Relaxed structures: R-3m KLuS2(0001) on Fm-3m ThO2(111)

2 cells of KLuS2(0001) on 2 of ThO2(111), with [11-20] along [10-1]; the film is strained by +0.6% and +0.6% in the plane and −0.3% along its normal. The learned potential PET-MAD placed the film on the substrate, for up to three pairs of terminations. DFT then relaxed up to 6 Å on each side of the interface, with the rest of the substrate held and the rest of the film rigid, and the same atoms of each slab alone.

The interface (6 K, 6 Lu, 24 O, 12 S and 12 Th atoms), relaxed in r2SCAN+rVV10:
60
Lattice="3.9524 0 0 0 6.8458 0 0 0 56" pbc="T T F"
O 3.948 0.001 7.202
O 1.972 3.424 7.202
Th 1.973 1.14 7.938
Th 3.95 4.563 7.938
O 3.951 2.284 8.778
O 1.975 5.707 8.778
O 1.976 1.141 10.289
O 0 4.563 10.289
Th 3.95 2.282 11.106
Th 1.974 5.705 11.106
O 0 0 11.923
O 1.976 3.423 11.923
O 0 2.282 13.537
O 1.976 5.705 13.537
Th 0 0 14.344
Th 1.976 3.423 14.344
O 1.976 1.141 15.15
O 0 4.564 15.15
O 0 0 16.764
O 1.976 3.423 16.764
Th 1.976 1.141 17.571
Th 0 4.564 17.571
O 0 2.282 18.377
O 1.976 5.705 18.377
O 1.976 1.137 19.998
O 0 4.568 20.002
Th 0 2.282 20.802
Th 1.976 5.705 20.808
O 0 0.005 21.644
O 1.977 3.418 21.622
O 0.001 2.308 23.177
O 1.977 5.68 23.182
Th 0 0.008 24.01
Th 1.977 3.416 23.992
O 1.977 1.138 24.694
O 0.001 4.569 24.82
K 0.029 4.559 27.677
S 0.031 2.274 29.52
S 2.007 5.718 29.52
Lu 0.031 0.028 30.95
Lu 2.007 3.402 30.966
S 2.007 1.136 32.405
S 0.031 4.575 32.394
K 0.031 2.285 34.572
K 2.008 5.708 34.572
S 0.03 0.004 36.746
S 2.006 3.427 36.746
Lu 2.008 1.144 38.187
Lu 0.031 4.567 38.187
S 0.032 2.285 39.628
S 2.008 5.708 39.628
K 0.031 0.003 41.8
K 2.008 3.426 41.8
S 2.006 1.155 43.923
S 0.03 4.557 43.927
Lu 0.029 2.268 45.395
Lu 2.004 5.729 45.368
S 0.032 0.006 46.821
S 2.007 3.424 46.842
K 0.034 4.59 48.702

The strained slab of R-3m KLuS2(0001) alone (6 K, 6 Lu and 12 S atoms), relaxed in r2SCAN+rVV10:
24
Lattice="3.9524 0 0 0 6.8458 0 0 0 34.56" pbc="T T F"
K 0.037 4.554 6.78
S 0.036 2.284 8.628
S 2.012 5.715 8.613
Lu 0.036 0.031 10.047
Lu 2.012 3.406 10.072
S 2.012 1.136 11.5
S 0.036 4.583 11.493
K 0.036 2.289 13.665
K 2.012 5.712 13.665
S 0.035 0.008 15.839
S 2.011 3.43 15.839
Lu 2.012 1.148 17.28
Lu 0.036 4.571 17.28
S 0.037 2.289 18.72
S 2.013 5.712 18.72
K 0.036 0.007 20.893
K 2.012 3.43 20.893
S 2.011 1.159 23.016
S 0.035 4.56 23.02
Lu 0.034 2.272 24.488
Lu 2.009 5.733 24.46
S 0.037 0.009 25.914
S 2.012 3.428 25.935
K 0.038 4.594 27.794
